Relaxed point defects in BaIn2Se4 (Pnma)

Each is one defect in a periodic cell, named by the atoms that it adds and removes. Nearby atoms may have rearranged, and its site needn't be the most stable one. Unless it was free, the lattice is the bulk crystal's, which may come from another functional.

One Se vacancy (Ba12In24Se47, charge +2), relaxed in r2SCAN+rVV10:
83
Lattice="0 -12.3266 0 -12.4575 0 0 0 0 -14.6137" pbc="T T T"
Se -4.701 -11.299 -14.289
Se -4.693 -7.186 -14.289
Se -4.694 -3.086 -14.291
Se -1.057 -11.3 -13.474
Se -1.049 -7.205 -13.45
Se -1.049 -3.072 -13.448
In -7.184 -11.301 -13.187
In -7.172 -7.178 -13.178
In -7.172 -3.098 -13.178
In -11.642 -9.26 -13.087
In -11.641 -1.016 -13.088
In -11.647 -5.141 -13.042
Se -9.881 -11.304 -12.384
Se -9.891 -7.203 -12.387
Se -9.89 -3.076 -12.389
Ba -3.266 -9.236 -12.192
Ba -3.266 -5.137 -12.161
Ba -3.264 -1.039 -12.192
Se -6.575 -9.239 -11.459
Se -6.572 -1.038 -11.46
Se -6.578 -5.139 -11.443
Se -0.342 -5.136 -10.458
Se -0.292 -9.308 -10.422
Se -0.286 -0.964 -10.421
Ba -9.463 -9.211 -9.812
Ba -9.498 -5.136 -9.771
Ba -9.457 -1.065 -9.813
Se -3.83 -11.3 -9.618
Se -3.653 -7.216 -9.534
Se -3.649 -3.058 -9.534
In -1.297 -11.298 -8.898
In -5.52 -9.19 -8.881
In -5.4 -5.137 -8.865
In -5.519 -1.081 -8.881
In -0.956 -7.201 -8.76
In -0.955 -3.066 -8.76
Se -7.439 -11.301 -8.376
Se -7.307 -7.16 -8.408
Se -7.305 -3.113 -8.406
Se -10.918 -7.235 -7.655
Se -10.917 -3.039 -7.653
Se -1.369 -9.353 -6.974
Se -1.476 -5.136 -6.965
Se -1.367 -0.917 -6.971
Se -5.167 -9.262 -6.244
Se -5.151 -5.136 -6.208
Se -5.164 -1.016 -6.244
In -11.428 -5.138 -5.924
In -6.996 -11.305 -5.744
In -7.019 -7.18 -5.746
In -7.017 -3.095 -5.744
In -11.487 -9.074 -5.646
In -11.487 -1.206 -5.646
Se -8.805 -9.255 -5.093
Se -8.806 -1.021 -5.092
Se -8.785 -5.137 -5.047
Ba -2.969 -7.205 -4.9
Ba -2.964 -3.068 -4.899
Ba -2.975 -11.299 -4.845
Se -12.015 -11.303 -4.231
Se -12.139 -7.09 -4.099
Se -12.138 -3.183 -4.093
Se -5.883 -11.297 -3.178
Se -5.879 -7.201 -3.187
Se -5.877 -3.071 -3.185
Ba -9.183 -11.3 -2.421
Ba -9.204 -7.186 -2.423
Ba -9.202 -3.089 -2.419
Se -2.55 -9.246 -2.253
Se -2.577 -5.133 -2.256
Se -2.549 -1.022 -2.252
In -0.826 -11.3 -1.514
In -5.272 -9.241 -1.454
In -0.851 -7.183 -1.487
In -5.265 -5.139 -1.469
In -0.847 -3.089 -1.485
In -5.271 -1.029 -1.455
Se -11.427 -9.252 -1.143
Se -11.422 -5.14 -1.076
Se -11.424 -1.02 -1.144
Se -7.744 -5.139 -0.351
Se -7.752 -9.239 -0.34
Se -7.75 -1.036 -0.339

One Ba vacancy (Ba11In24Se48, charge -2), relaxed in r2SCAN+rVV10:
83
Lattice="0 -12.3266 0 -12.4575 0 0 0 0 -14.6137" pbc="T T T"
Se -4.712 -11.3 -14.252
Se -4.701 -7.188 -14.256
Se -4.702 -3.086 -14.258
Se -1.072 -11.301 -13.565
Se -1.064 -7.169 -13.487
Se -1.065 -3.105 -13.485
In -7.193 -11.302 -13.17
In -7.192 -7.185 -13.173
In -7.193 -3.089 -13.173
In -11.674 -9.264 -13.064
In -11.675 -1.012 -13.066
In -11.662 -5.139 -13.05
Se -9.884 -11.306 -12.371
Se -9.896 -7.194 -12.373
Se -9.896 -3.087 -12.371
Ba -3.248 -9.249 -12.182
Ba -3.271 -5.137 -12.154
Ba -3.249 -1.025 -12.182
Se -6.578 -9.245 -11.45
Se -6.596 -5.139 -11.454
Se -6.577 -1.033 -11.45
Se -0.332 -9.253 -10.498
Se -0.332 -1.023 -10.497
Se -0.37 -5.138 -10.427
Ba -9.503 -5.14 -9.753
Ba -9.484 -9.245 -9.747
Ba -9.483 -1.032 -9.747
Se -3.681 -11.301 -9.597
Se -3.679 -7.193 -9.564
Se -3.678 -3.081 -9.563
In -5.435 -9.254 -8.845
In -5.417 -5.139 -8.839
In -5.436 -1.023 -8.847
In -0.98 -11.3 -8.748
In -0.964 -7.219 -8.698
In -0.963 -3.051 -8.696
Se -7.308 -11.302 -8.406
Se -7.298 -7.17 -8.443
Se -7.298 -3.106 -8.443
Se -10.928 -11.302 -7.678
Se -10.914 -7.189 -7.641
Se -10.911 -3.086 -7.645
Se -1.537 -9.272 -6.995
Se -1.535 -0.998 -6.993
Se -1.521 -5.138 -6.909
Se -5.154 -9.271 -6.208
Se -5.145 -5.141 -6.183
Se -5.158 -1.007 -6.208
In -11.535 -9.267 -5.859
In -11.53 -1.01 -5.857
In -6.988 -7.246 -5.779
In -11.48 -5.137 -5.838
In -6.991 -3.032 -5.778
In -6.953 -11.299 -5.721
Se -8.787 -9.247 -5.07
Se -8.754 -5.138 -5.071
Se -8.788 -1.024 -5.07
Ba -2.966 -7.339 -4.857
Ba -2.966 -2.934 -4.859
Se -12.05 -11.3 -4.143
Se -12.109 -7.199 -4.139
Se -12.107 -3.074 -4.136
Se -5.877 -7.192 -3.156
Se -5.876 -3.083 -3.155
Se -5.889 -11.299 -3.147
Ba -9.206 -7.197 -2.462
Ba -9.206 -3.076 -2.462
Ba -9.184 -11.299 -2.437
Se -2.569 -5.131 -2.287
Se -2.553 -9.231 -2.217
Se -2.555 -1.034 -2.219
In -0.854 -11.298 -1.673
In -5.238 -9.262 -1.482
In -0.843 -7.205 -1.54
In -5.241 -5.14 -1.457
In -0.844 -3.059 -1.538
In -5.239 -1.013 -1.482
Se -11.395 -9.238 -1.102
Se -11.417 -5.137 -1.111
Se -11.392 -1.032 -1.104
Se -7.75 -5.137 -0.371
Se -7.736 -9.231 -0.347
Se -7.737 -1.045 -0.347

One Ba vacancy (Ba11In24Se48, charge -1, atomic moments summing to 0.7 μB), relaxed in r2SCAN+rVV10:
83
Lattice="0 -12.3266 0 -12.4575 0 0 0 0 -14.6137" pbc="T T T"
Se -4.712 -11.298 -14.257
Se -4.701 -7.187 -14.258
Se -4.709 -3.083 -14.255
Se -1.069 -11.298 -13.558
Se -1.062 -7.173 -13.479
Se -1.064 -3.106 -13.48
In -7.197 -11.303 -13.166
In -7.193 -7.183 -13.174
In -7.204 -3.089 -13.171
In -11.675 -9.263 -13.068
In -11.66 -5.14 -13.062
In -11.677 -1.014 -13.067
Se -9.89 -11.304 -12.375
Se -9.898 -7.196 -12.379
Se -9.901 -3.089 -12.373
Ba -3.249 -9.247 -12.179
Ba -3.247 -1.026 -12.178
Ba -3.269 -5.135 -12.149
Se -6.577 -9.244 -11.454
Se -6.595 -5.137 -11.453
Se -6.576 -1.033 -11.449
Se -0.336 -9.249 -10.489
Se -0.332 -1.026 -10.495
Se -0.366 -5.133 -10.429
Ba -9.487 -9.246 -9.757
Ba -9.503 -5.142 -9.754
Ba -9.487 -1.031 -9.755
Se -3.691 -11.299 -9.597
Se -3.693 -7.191 -9.561
Se -3.682 -3.078 -9.556
In -5.442 -9.256 -8.851
In -0.991 -11.305 -8.763
In -5.42 -5.133 -8.836
In -5.438 -1.021 -8.845
In -0.981 -7.205 -8.711
In -0.97 -3.051 -8.7
Se -7.317 -11.302 -8.412
Se -7.302 -7.178 -8.441
Se -7.299 -3.1 -8.44
Se -10.94 -11.295 -7.668
Se -10.927 -7.205 -7.634
Se -10.914 -3.085 -7.645
Se -1.544 -9.271 -7.006
Se -1.529 -0.992 -6.994
Se -1.519 -5.137 -6.91
Se -5.136 -9.284 -6.206
Se -5.135 -5.137 -6.18
Se -5.151 -1.002 -6.199
In -11.521 -1.017 -5.853
In -11.53 -9.27 -5.843
In -6.977 -7.234 -5.777
In -11.474 -5.136 -5.833
In -6.985 -3.036 -5.777
In -6.961 -11.313 -5.731
Se -8.764 -9.251 -5.074
Se -8.751 -5.141 -5.074
Se -8.783 -1.03 -5.071
Ba -2.961 -2.931 -4.853
Ba -2.966 -7.331 -4.848
Se -12.068 -11.304 -4.147
Se -12.112 -7.2 -4.139
Se -12.106 -3.075 -4.136
Se -5.881 -7.196 -3.154
Se -5.874 -3.078 -3.154
Se -5.898 -11.298 -3.139
Ba -9.206 -7.194 -2.464
Ba -9.205 -3.082 -2.463
Ba -9.199 -11.304 -2.448
Se -2.569 -5.131 -2.282
Se -2.541 -9.234 -2.224
Se -2.542 -1.032 -2.217
In -0.85 -11.296 -1.661
In -5.213 -9.253 -1.477
In -0.844 -7.202 -1.532
In -5.237 -5.137 -1.459
In -0.84 -3.066 -1.532
In -5.223 -1.018 -1.479
Se -11.394 -9.238 -1.109
Se -11.417 -5.139 -1.122
Se -11.393 -1.033 -1.104
Se -7.73 -9.24 -0.355
Se -7.744 -5.137 -0.37
Se -7.734 -1.038 -0.352

One In vacancy (Ba12In23Se48, charge -2, atomic moments summing to 0.6 μB), relaxed in r2SCAN+rVV10:
83
Lattice="0 -12.3266 0 -12.4575 0 0 0 0 -14.6137" pbc="T T T"
Se -4.71 -7.22 -14.25
Se -4.712 -3.043 -14.251
Se -4.684 -11.297 -14.175
Se -1.063 -11.299 -13.533
Se -1.07 -7.207 -13.509
Se -1.068 -3.064 -13.508
In -7.192 -11.301 -13.17
In -7.198 -7.206 -13.176
In -7.199 -3.063 -13.175
In -11.655 -9.259 -13.074
In -11.67 -5.138 -13.056
In -11.653 -1.016 -13.071
Se -9.903 -7.199 -12.37
Se -9.9 -3.081 -12.367
Se -9.895 -11.303 -12.347
Ba -3.27 -5.132 -12.215
Ba -3.254 -9.249 -12.141
Ba -3.252 -1.02 -12.139
Se -6.576 -5.138 -11.464
Se -6.59 -9.262 -11.423
Se -6.585 -1.01 -11.428
Se -0.341 -9.249 -10.475
Se -0.364 -5.136 -10.494
Se -0.337 -1.023 -10.475
Ba -9.484 -5.137 -9.77
Ba -9.493 -9.236 -9.728
Ba -9.488 -1.035 -9.728
Se -3.652 -7.161 -9.585
Se -3.655 -3.108 -9.582
Se -3.611 -11.297 -9.505
In -5.354 -9.198 -8.76
In -5.451 -5.136 -8.839
In -5.356 -1.061 -8.757
In -0.903 -11.298 -8.714
In -0.967 -7.192 -8.747
In -0.97 -3.075 -8.748
Se -7.174 -11.293 -8.638
Se -7.302 -7.183 -8.455
Se -7.298 -3.087 -8.454
Se -10.942 -7.157 -7.68
Se -10.943 -3.117 -7.682
Se -10.876 -11.3 -7.637
Se -1.528 -5.135 -6.967
Se -1.449 -9.237 -6.928
Se -1.45 -1.033 -6.93
Se -5.193 -9.18 -6.178
Se -5.242 -5.136 -6.184
Se -5.197 -1.097 -6.175
In -11.479 -5.138 -5.85
In -11.404 -9.199 -5.8
In -7.079 -7.271 -5.766
In -7.081 -3.009 -5.766
In -11.401 -1.077 -5.803
Se -8.842 -9.192 -5.053
Se -8.794 -5.139 -5.079
Se -8.838 -1.077 -5.058
Ba -3.095 -11.299 -4.932
Ba -3.022 -7.179 -4.879
Ba -3.017 -3.088 -4.881
Se -12.159 -11.301 -4.164
Se -12.181 -7.149 -4.126
Se -12.179 -3.122 -4.129
Se -5.829 -11.298 -3.137
Se -5.891 -7.196 -3.131
Se -5.885 -3.078 -3.131
Ba -9.121 -11.299 -2.614
Ba -9.219 -7.191 -2.478
Ba -9.213 -3.08 -2.485
Se -2.557 -9.241 -2.257
Se -2.556 -1.023 -2.256
Se -2.589 -5.13 -2.207
In -0.786 -11.3 -1.608
In -0.814 -7.202 -1.562
In -0.812 -3.062 -1.561
In -5.269 -9.31 -1.467
In -5.276 -5.138 -1.451
In -5.273 -0.959 -1.466
Se -11.377 -9.258 -1.119
Se -11.405 -5.133 -1.093
Se -11.374 -1.014 -1.117
Se -7.767 -9.258 -0.346
Se -7.758 -5.136 -0.337
Se -7.771 -1.017 -0.347

One interstitial Se atom (Ba12In24Se49, charge -2), loosely relaxed in r2SCAN+rVV10:
85
Lattice="0 -12.3266 0 -12.4575 0 0 0 0 -14.6137" pbc="T T T"
Se -4.557 -3.088 -14.396
Se -4.637 -11.267 -14.273
Se -4.644 -7.217 -14.262
Se -1.222 -3.077 -13.787
Se -1.016 -11.337 -13.474
Se -1.015 -7.152 -13.478
In -7.148 -11.307 -13.197
In -7.16 -7.193 -13.191
In -6.829 -3.101 -13.232
In -11.568 -1.079 -13.168
In -11.573 -5.043 -13.14
In -11.674 -9.237 -13.001
Se -9.25 -3.09 -12.751
Se -9.888 -11.303 -12.405
Se -9.879 -7.181 -12.398
Ba -3.232 -5.131 -12.157
Ba -3.254 -1.031 -12.177
Ba -3.22 -9.239 -12.125
Se -6.606 -9.249 -11.477
Se -6.474 -5.2 -11.445
Se -6.487 -0.976 -11.444
Se -11.758 -3.015 -11.332
Se -0.359 -9.253 -10.423
Se -0.623 -5.267 -10.203
Se -0.679 -0.913 -10.204
Ba -9.578 -5.034 -9.94
Ba -9.557 -1.112 -9.932
Ba -9.545 -9.245 -9.758
Se -3.737 -11.239 -9.516
Se -3.741 -7.233 -9.501
Se -3.761 -3.082 -9.516
In -5.515 -9.236 -8.899
In -5.482 -5.157 -8.883
In -5.483 -0.996 -8.887
In -1.068 -11.255 -8.599
In -1.058 -7.241 -8.613
In -1.144 -3.094 -8.557
Se -7.393 -11.324 -8.432
Se -7.395 -7.167 -8.445
Se -7.37 -3.082 -8.42
Se -10.965 -11.318 -7.635
Se -10.955 -7.176 -7.629
Se -11.017 -3.08 -7.61
Se -1.533 -9.243 -6.865
Se -1.582 -5.149 -6.744
Se -1.587 -1.023 -6.736
Se -5.226 -9.242 -6.252
Se -5.217 -5.148 -6.22
Se -5.212 -1.018 -6.224
In -7.068 -11.315 -5.792
In -11.444 -9.245 -5.848
In -7.073 -7.183 -5.802
In -11.494 -5.15 -5.833
In -7.075 -3.084 -5.768
In -11.498 -1.018 -5.834
Se -8.788 -9.249 -5.063
Se -8.805 -5.135 -5.016
Se -8.807 -1.035 -5.016
Ba -3.033 -11.261 -4.846
Ba -3.032 -7.231 -4.846
Ba -3.053 -3.083 -4.815
Se -12.112 -11.27 -4.126
Se -12.113 -7.22 -4.125
Se -12.072 -3.083 -4.109
Se -5.88 -11.234 -3.216
Se -5.879 -7.254 -3.215
Se -5.916 -3.084 -3.187
Ba -9.194 -11.269 -2.45
Ba -9.193 -7.228 -2.454
Se -2.575 -5.206 -2.334
Ba -9.162 -3.086 -2.319
Se -2.57 -0.962 -2.331
Se -2.541 -9.243 -2.221
In -0.827 -3.096 -1.693
In -5.218 -0.953 -1.552
In -0.78 -11.282 -1.538
In -0.776 -7.208 -1.535
In -5.221 -5.215 -1.546
In -5.246 -9.24 -1.427
Se -11.375 -5.172 -1.159
Se -11.378 -0.999 -1.172
Se -11.387 -9.247 -1.061
Se -7.632 -5.26 -0.465
Se -7.622 -0.912 -0.464
Se -7.732 -9.252 -0.361

One interstitial Ba atom (Ba13In24Se48, charge +2), loosely relaxed in r2SCAN+rVV10:
85
Lattice="0 -12.3266 0 -12.4575 0 0 0 0 -14.6137" pbc="T T T"
Se -4.912 -11.374 -14.199
Se -4.705 -7.192 -14.228
Se -4.919 -3.017 -14.188
Se -1.077 -11.233 -13.559
Se -1.068 -3.164 -13.551
Se -1.109 -7.195 -13.502
In -7.199 -7.192 -13.145
In -7.357 -11.264 -13.024
In -11.671 -9.181 -13.014
In -11.67 -5.215 -13.002
In -7.362 -3.123 -13.02
In -11.702 -1.028 -13.031
Se -9.993 -11.28 -12.297
Se -9.89 -7.2 -12.334
Se -9.995 -3.109 -12.294
Ba -3.297 -9.27 -12.148
Ba -3.298 -5.12 -12.143
Ba -3.361 -1.027 -11.718
Se -6.586 -9.233 -11.421
Se -6.589 -5.154 -11.42
Se -6.653 -1.029 -11.395
Se -0.374 -9.245 -10.493
Se -0.373 -5.142 -10.487
Se -0.342 -1.029 -10.486
Ba -9.481 -9.24 -9.739
Ba -9.482 -5.142 -9.736
Ba -9.502 -1.028 -9.708
Se -3.697 -7.193 -9.561
Se -3.694 -11.266 -9.393
Se -3.695 -3.113 -9.395
In -0.914 -11.282 -8.751
In -5.456 -9.208 -8.817
In -0.99 -7.19 -8.795
In -5.454 -5.171 -8.823
In -0.916 -3.096 -8.748
In -5.495 -1.024 -8.745
Se -7.299 -11.285 -8.399
Se -7.304 -7.189 -8.406
Se -7.297 -3.093 -8.397
Se -10.9 -11.281 -7.676
Se -10.922 -7.188 -7.7
Se -10.903 -3.096 -7.67
Se -1.48 -9.2 -7.002
Se -1.484 -5.175 -6.999
Se -1.469 -1.026 -7.002
Se -5.199 -9.206 -6.159
Se -5.199 -5.169 -6.164
Se -5.208 -1.029 -6.121
In -11.437 -9.165 -5.91
In -11.445 -5.209 -5.905
In -11.447 -1.022 -5.904
In -7.064 -11.286 -5.754
In -7.064 -3.097 -5.752
In -7.036 -7.188 -5.749
Se -8.756 -9.219 -5.065
Se -8.759 -5.162 -5.059
Ba -2.985 -11.225 -5.042
Ba -2.982 -3.145 -5.024
Se -8.785 -1.029 -5.029
Ba -2.938 -7.187 -4.864
Se -11.98 -11.185 -4.271
Se -11.998 -3.186 -4.267
Se -12.079 -7.189 -4.117
Se -5.861 -11.299 -3.138
Se -5.818 -7.188 -3.123
Se -5.859 -3.082 -3.13
Se -1.861 -1.008 -3.123
Ba -9.217 -11.268 -2.464
Ba -9.123 -7.196 -2.467
Ba -9.217 -3.121 -2.464
Se -2.563 -9.275 -2.242
Se -2.555 -5.094 -2.233
In -0.554 -11.089 -1.78
In -0.531 -3.308 -1.762
In -0.837 -7.193 -1.55
In -5.96 -1.025 -1.464
In -5.299 -9.231 -1.399
In -5.302 -5.153 -1.392
Se -11.318 -9.17 -1.059
Se -11.457 -1.04 -1.079
Se -11.309 -5.232 -1.049
Ba -2.725 -1.043 -0.399
Se -7.773 -9.256 -0.309
Se -7.778 -5.133 -0.308
Se -8.142 -1.033 -0.181

One interstitial Ba atom (Ba13In24Se48, charge +3, atomic moments summing to 0.7 μB), loosely relaxed in r2SCAN+rVV10:
85
Lattice="0 -12.3266 0 -12.4575 0 0 0 0 -14.6137" pbc="T T T"
Se -4.909 -11.388 -14.203
Se -4.704 -7.189 -14.235
Se -4.915 -3.001 -14.192
Se -1.096 -11.248 -13.562
Se -1.081 -3.149 -13.565
Se -1.113 -7.194 -13.499
In -7.198 -7.192 -13.145
In -7.36 -11.258 -13.014
In -11.671 -9.173 -12.984
In -11.667 -5.224 -12.981
In -7.363 -3.128 -13.011
In -11.706 -1.031 -13.036
Se -10.007 -11.283 -12.3
Se -9.884 -7.2 -12.324
Se -10.007 -3.11 -12.3
Ba -3.309 -9.269 -12.143
Ba -3.304 -5.116 -12.139
Ba -3.368 -1.026 -11.745
Se -6.587 -9.232 -11.419
Se -6.586 -5.155 -11.421
Se -6.663 -1.028 -11.405
Se -0.382 -9.248 -10.49
Se -0.377 -5.137 -10.487
Se -0.351 -1.03 -10.487
Ba -9.478 -9.241 -9.738
Ba -9.474 -5.145 -9.739
Ba -9.504 -1.031 -9.717
Se -3.703 -7.192 -9.556
Se -3.696 -11.272 -9.391
Se -3.692 -3.107 -9.395
In -0.928 -11.289 -8.758
In -5.462 -9.209 -8.819
In -1 -7.187 -8.805
In -5.456 -5.167 -8.82
In -0.931 -3.092 -8.753
In -5.488 -1.025 -8.755
Se -7.294 -11.293 -8.396
Se -7.307 -7.188 -8.401
Se -7.293 -3.089 -8.395
Se -10.906 -11.276 -7.673
Se -10.935 -7.193 -7.696
Se -10.908 -3.111 -7.678
Se -1.489 -9.201 -7.008
Se -1.486 -5.174 -6.999
Se -1.436 -1.021 -6.98
Se -5.222 -9.198 -6.155
Se -5.204 -5.168 -6.159
Se -5.206 -1.03 -6.126
In -11.377 -1.038 -5.956
In -11.461 -9.175 -5.919
In -11.453 -5.215 -5.905
In -7.061 -11.288 -5.754
In -7.051 -3.103 -5.752
In -7.049 -7.183 -5.75
Ba -3.011 -11.204 -5.074
Se -8.782 -9.246 -5.062
Se -8.772 -5.152 -5.057
Ba -2.977 -3.153 -5.049
Se -8.777 -1.033 -5.02
Ba -2.936 -7.183 -4.874
Se -12.036 -11.234 -4.241
Se -12.02 -3.171 -4.249
Se -12.071 -7.203 -4.108
Se -1.705 -0.975 -3.21
Se -5.849 -11.314 -3.129
Se -5.803 -7.188 -3.126
Se -5.832 -3.063 -3.125
Ba -9.22 -11.267 -2.46
Ba -9.091 -7.199 -2.474
Ba -9.211 -3.125 -2.463
Se -2.565 -9.268 -2.248
Se -2.554 -5.082 -2.244
In -0.539 -10.983 -1.698
In -0.499 -3.393 -1.709
In -0.835 -7.186 -1.543
In -5.31 -9.235 -1.389
In -5.313 -5.146 -1.386
In -5.996 -1.024 -1.433
Se -11.478 -1.033 -1.105
Se -11.282 -9.134 -1.025
Se -11.271 -5.264 -1.025
Ba -2.727 -1.047 -0.501
Se -7.776 -9.262 -0.302
Se -7.779 -5.127 -0.301
Se -8.185 -1.033 -0.171

One interstitial In atom (Ba12In25Se48, charge +3), relaxed in r2SCAN+rVV10:
85
Lattice="0 -12.3266 0 -12.4575 0 0 0 0 -14.6137" pbc="T T T"
Se -4.735 -11.473 -14.292
Se -4.729 -2.906 -14.287
Se -4.614 -7.188 -14.25
Se -1.218 -11.48 -13.631
Se -1.215 -2.9 -13.632
Se -1.061 -7.19 -13.49
In -7.305 -11.317 -13.076
In -7.07 -7.19 -13.142
In -7.302 -3.061 -13.076
In -11.68 -1.029 -13.082
In -11.562 -9.122 -12.99
In -11.56 -5.266 -12.986
Se -9.99 -11.294 -12.346
Se -9.78 -7.195 -12.341
Se -9.989 -3.095 -12.343
Ba -3.256 -9.296 -12.158
Ba -3.253 -5.082 -12.157
Ba -3.382 -1.025 -11.609
Se -6.537 -9.276 -11.446
Se -6.534 -5.105 -11.446
Se -6.673 -1.026 -11.408
Se -0.34 -9.288 -10.538
Se -0.337 -5.093 -10.537
Se -0.337 -1.028 -10.463
Ba -9.456 -9.257 -9.732
Ba -9.455 -5.124 -9.732
Ba -9.517 -1.028 -9.706
Se -3.666 -7.19 -9.596
Se -3.677 -11.256 -9.332
Se -3.678 -3.122 -9.331
In -5.436 -9.202 -8.827
In -0.968 -7.187 -8.835
In -5.436 -5.176 -8.827
In -0.892 -11.308 -8.725
In -0.894 -3.07 -8.723
In -5.46 -1.023 -8.669
Se -7.281 -11.302 -8.404
Se -7.292 -7.189 -8.43
Se -7.279 -3.074 -8.404
Se -10.93 -7.19 -7.717
Se -10.888 -11.28 -7.633
Se -10.889 -3.101 -7.632
Se -1.482 -9.207 -7.023
Se -1.483 -5.171 -7.02
Se -1.457 -1.026 -6.941
Se -5.197 -9.208 -6.169
Se -5.194 -5.17 -6.17
Se -5.211 -1.027 -6.065
In -11.47 -9.184 -5.89
In -11.47 -5.198 -5.889
In -11.424 -1.026 -5.865
In -7.077 -11.266 -5.762
In -7.039 -7.188 -5.758
In -7.074 -3.115 -5.762
Se -8.787 -9.208 -5.058
Se -8.785 -5.17 -5.059
Ba -2.974 -11.237 -4.998
Ba -2.973 -3.139 -4.998
Se -8.778 -1.027 -5.022
Ba -2.93 -7.189 -4.881
Se -12.068 -11.243 -4.211
Se -12.071 -3.135 -4.211
Se -12.056 -7.19 -4.103
Se -5.866 -11.246 -3.182
Se -5.865 -3.127 -3.179
Se -5.82 -7.186 -3.13
Se -2.352 -1.021 -2.607
Ba -9.206 -11.257 -2.472
Ba -9.208 -3.127 -2.474
Ba -9.118 -7.19 -2.393
Se -2.517 -9.269 -2.256
Se -2.517 -5.103 -2.257
In -0.609 -11.202 -1.708
In -0.607 -3.182 -1.705
In -5.823 -1.022 -1.617
In -5.188 -9.222 -1.451
In -0.808 -7.188 -1.542
In -5.188 -5.155 -1.449
Se -11.382 -1.028 -1.144
Se -11.349 -9.216 -1.017
Se -11.347 -5.166 -1.013
Se -7.643 -9.295 -0.305
Se -7.641 -5.085 -0.302
Se -8.013 -1.031 -0.254
In -2.835 -1.026 -0.161

One interstitial In atom (Ba12In25Se48, charge +1), relaxed in r2SCAN+rVV10:
85
Lattice="0 -12.3266 0 -12.4575 0 0 0 0 -14.6137" pbc="T T T"
Se -4.67 -11.321 -14.293
Se -4.675 -7.19 -14.282
Se -4.664 -3.053 -14.297
In -10.05 -1.035 -13.753
Se -1.195 -11.174 -13.593
Se -1.189 -3.217 -13.594
Se -1.036 -7.194 -13.502
In -7.179 -7.191 -13.197
In -7.044 -11.189 -13.1
In -7.037 -3.199 -13.099
In -11.626 -9.224 -13.045
In -11.624 -5.171 -13.048
In -0.004 -1.03 -12.757
Se -9.872 -7.195 -12.35
Se -9.654 -11.081 -12.303
Se -9.647 -3.312 -12.307
Ba -3.259 -9.204 -12.119
Ba -3.259 -5.177 -12.115
Ba -3.434 -1.026 -12.095
Se -6.496 -9.17 -11.408
Se -6.489 -5.214 -11.406
Se -6.627 -1.03 -11.442
Se -0.314 -9.282 -10.472
Se -0.315 -5.1 -10.47
Se -0.53 -1.031 -10.248
Ba -9.559 -1.032 -9.788
Ba -9.441 -9.219 -9.683
Ba -9.438 -5.167 -9.68
Se -3.692 -11.289 -9.518
Se -3.623 -7.194 -9.494
Se -3.692 -3.09 -9.514
In -5.401 -9.25 -8.825
In -0.934 -7.189 -8.811
In -5.397 -5.133 -8.824
In -5.459 -1.023 -8.824
In -1.027 -11.236 -8.645
In -1.025 -3.147 -8.639
Se -7.303 -11.318 -8.429
Se -7.243 -7.191 -8.391
Se -7.297 -3.065 -8.426
Se -10.957 -11.298 -7.66
Se -10.954 -3.086 -7.658
Se -10.938 -7.192 -7.639
Se -1.528 -9.202 -6.952
Se -1.527 -5.183 -6.946
Se -1.528 -1.028 -6.874
Se -5.175 -9.265 -6.173
Se -5.174 -5.115 -6.174
Se -5.165 -1.028 -6.18
In -11.491 -9.231 -5.863
In -11.49 -5.156 -5.858
In -11.48 -1.028 -5.857
In -7.029 -11.31 -5.78
In -7.029 -3.073 -5.776
In -7.018 -7.191 -5.744
Se -8.769 -9.24 -5.095
Se -8.77 -5.146 -5.094
Se -8.779 -1.028 -5.087
Ba -2.963 -11.285 -4.871
Ba -2.977 -7.191 -4.859
Ba -2.964 -3.095 -4.872
Se -12.089 -11.252 -4.184
Se -12.09 -3.131 -4.182
Se -12.097 -7.194 -4.128
Se -5.864 -7.192 -3.183
Se -5.855 -11.319 -3.147
Se -5.851 -3.059 -3.145
Ba -9.148 -11.266 -2.526
Ba -9.174 -7.194 -2.458
Ba -9.145 -3.122 -2.528
Se -2.542 -9.231 -2.265
Se -2.544 -5.147 -2.267
Se -2.457 -1.026 -2.298
In -0.749 -11.231 -1.628
In -0.773 -7.191 -1.55
In -0.744 -3.157 -1.628
In -5.238 -9.229 -1.473
In -5.238 -5.153 -1.474
Se -11.378 -1.031 -1.507
In -5.04 -1.024 -1.543
Se -11.355 -9.25 -1.093
Se -11.351 -5.14 -1.099
Se -7.7 -9.249 -0.365
Se -7.699 -5.136 -0.366
Se -7.765 -1.031 -0.327
